Relaxed structures from a DFT study of cleavage through a sheet of Ge on Cu sites in the (111) plane of Cu (Fm-3m); 4.52 Ge per nm² or 1 per 4 primitive cells of the plane, neutral cell, cut between atomic planes 2.06 Å apart

They can include metastable forms, forms that only their symmetry keeps from distorting, and reference structures, such as a clean host or a free molecule. Many lattices were held, and may come from another functional. Learned potentials proposed many of the starting structures, and made any amorphous part.

A slab (27 Cu and 1 Ge atoms), relaxed in r2SCAN with the first 4 atoms held:
28
Lattice="5.0534 0 0 2.5267 4.3764 0 0 0 24.9" pbc="T T F"
Cu 1.263 0.728 12.439
Cu 3.79 0.728 12.439
Cu 2.527 2.916 12.439
Cu 5.053 2.916 12.439
Cu 1.263 0.728 6.299
Cu 3.79 0.729 6.297
Cu 2.527 2.916 6.297
Cu 5.053 2.916 6.297
Cu 2.527 1.458 8.337
Cu 5.053 1.458 8.337
Cu 3.79 3.646 8.337
Cu 6.317 3.646 8.338
Cu 1.263 2.186 10.388
Cu 3.79 2.187 10.388
Cu 2.528 4.376 10.388
Cu 5.052 4.376 10.388
Cu 2.527 1.458 14.497
Cu 5.053 1.458 14.497
Cu 3.79 3.645 14.497
Cu 6.317 3.646 14.51
Cu 3.79 2.187 16.545
Cu 0.005 0.001 16.563
Cu 2.522 0.001 16.563
Cu 1.263 2.181 16.563
Cu 3.79 0.728 18.631
Cu 2.527 2.916 18.631
Cu 5.053 2.916 18.631
Ge 1.263 0.728 18.826

A periodic cell of the crystal with a sheet of the guest (Cu27Ge), relaxed in r2SCAN with its height free:
{"group": "R-3m", "cell": {"a": 5.053, "c": 43.637}, "sites": [["Cu", "6c", 0, 0, 0.1431], ["Cu", "6c", 0, 0, 0.2846], ["Cu", "6c", 0, 0, 0.4291], ["Cu", "9e", 0, 0.5, 0], ["Cu", "18h", 0.0001, 0.5001, 0.143], ["Cu", "18h", 0.0003, 0.5001, 0.5708], ["Cu", "18h", 0.002, 0.501, 0.2848], ["Ge", "3a", 0, 0, 0]]}
